Relaxed crystal structures

NbO2 (P63/mmc), relaxed in r2SCAN:
{"group": "P6_3/mmc", "cell": {"a": 2.959, "c": 10.06}, "sites": [["Nb", "2d", "1/3", "2/3", 0.75], ["O", "4f", "1/3", "2/3", 0.1329]]}

RbNb2O4 (Pmm2), relaxed in r2SCAN:
{"group": "Pmm2", "cell": {"a": 5.922, "b": 7.054, "c": 5.116}, "sites": [["Rb", "1b", 0, 0.5, 0.7], ["Rb", "1d", 0.5, 0.5, 0.2942], ["Nb", "1a", 0, 0, 0.3273], ["Nb", "1c", 0.5, 0, 0.337], ["Nb", "2e", 0.2551, 0, 0.8361], ["O", "2g", 0, 0.1727, -0.0044], ["O", "2h", 0.5, 0.1736, 0.0007], ["O", "4i", 0.2469, 0.1741, 0.4998]]}

SrNb3O6 (R32), relaxed in PBEsol:
{"group": "R32", "cell": {"a": 5.075, "c": 18.622}, "sites": [["Sr", "3a", 0, 0, 0], ["Nb", "9e", 0.6697, 0, 0.5], ["O", "18f", 0.3347, -0.0028, 0.5666]]}

Rb3Nb5O10 (Amm2), relaxed in r2SCAN:
{"group": "Amm2", "cell": {"a": 6.993, "b": 14.805, "c": 5.149}, "sites": [["Rb", "2b", 0.5, 0, 0.285], ["Rb", "4e", 0.5, 0.177, 0.7135], ["Nb", "2a", 0, 0, 0.3392], ["Nb", "4d", 0, 0.1993, 0.3397], ["Nb", "4d", 0, 0.4003, 0.3412], ["O", "4c", 0.1751, 0, 0.003], ["O", "8f", 0.1764, 0.2006, 0.0101], ["O", "8f", 0.1761, 0.4007, 0.0057]]}

K3Nb5O10 (Amm2), relaxed in PBEsol:
{"group": "Amm2", "cell": {"a": 6.619, "b": 14.72, "c": 5.114}, "sites": [["K", "2b", 0.5, 0, 0.29], ["K", "4e", 0.5, 0.1823, 0.6961], ["Nb", "2a", 0, 0, 0.3346], ["Nb", "4d", 0, 0.1995, 0.3338], ["Nb", "4d", 0, 0.4004, 0.3359], ["O", "4c", 0.1838, 0, -0.0001], ["O", "8f", 0.1861, 0.2008, 0.003], ["O", "8f", 0.1857, 0.4005, 0.0004]]}

RbNb2O4 (Cmm2), relaxed in r2SCAN:
{"group": "Cmm2", "cell": {"a": 5.901, "b": 14.1, "c": 5.129}, "sites": [["Rb", "2a", 0, 0, 0.7], ["Rb", "2b", 0, 0.5, 0.2945], ["Nb", "4e", 0, 0.2485, 0.3312], ["Nb", "4c", 0.25, 0.25, 0.8384], ["O", "4e", 0, 0.1625, 0.0017], ["O", "4e", 0, 0.3361, 0.0018], ["O", "8f", 0.252, 0.1628, 0.5051]]}

K3Nb5O10 (C2), relaxed in PBEsol:
{"group": "C2", "cell": {"a": 14.718, "b": 5.112, "c": 7.237, "beta": 113.93}, "sites": [["K", "2b", 0, 0.79, 0.5], ["K", "4c", 0.1822, 0.1955, 0.5008], ["Nb", "2a", 0, 0.3412, 0], ["Nb", "4c", 0.2003, 0.3402, 0.0014], ["Nb", "4c", 0.3992, 0.3397, -0.0052], ["O", "4c", 0.0352, 0.0059, 0.1858], ["O", "4c", 0.2379, 0.0088, 0.1889], ["O", "4c", 0.4355, 0.0069, 0.1798], ["O", "4c", 0.6384, 0.0069, 0.1904], ["O", "4c", 0.8382, 0.0053, 0.1833]]}

CaNb3O6 (P6322), relaxed in PBEsol:
{"group": "P6_322", "cell": {"a": 5.068, "c": 11.706}, "sites": [["Ca", "2c", "1/3", "2/3", 0.25], ["Nb", "6g", 0.6706, 0, 0], ["O", "12i", 0.3352, -0.005, 0.106]]}

RbNb2O4 (Cmc21), relaxed in r2SCAN:
{"group": "Cmc2_1", "cell": {"a": 14.162, "b": 5.906, "c": 5.135}, "sites": [["Rb", "4a", 0, 0.7812, 0.7], ["Nb", "8b", 0.2492, 0.875, 0.3266], ["O", "8b", 0.1628, 0.8766, -0.0051], ["O", "8b", 0.1648, 0.3786, -0.0065]]}

RbNb2O4 (Cmc21), relaxed in PBEsol:
{"group": "Cmc2_1", "cell": {"a": 14.028, "b": 5.877, "c": 5.115}, "sites": [["Rb", "4a", 0, 0.7828, 0.7], ["Nb", "8b", 0.2492, 0.8749, 0.3275], ["O", "8b", 0.1622, 0.8763, -0.004], ["O", "8b", 0.1643, 0.3784, -0.005]]}
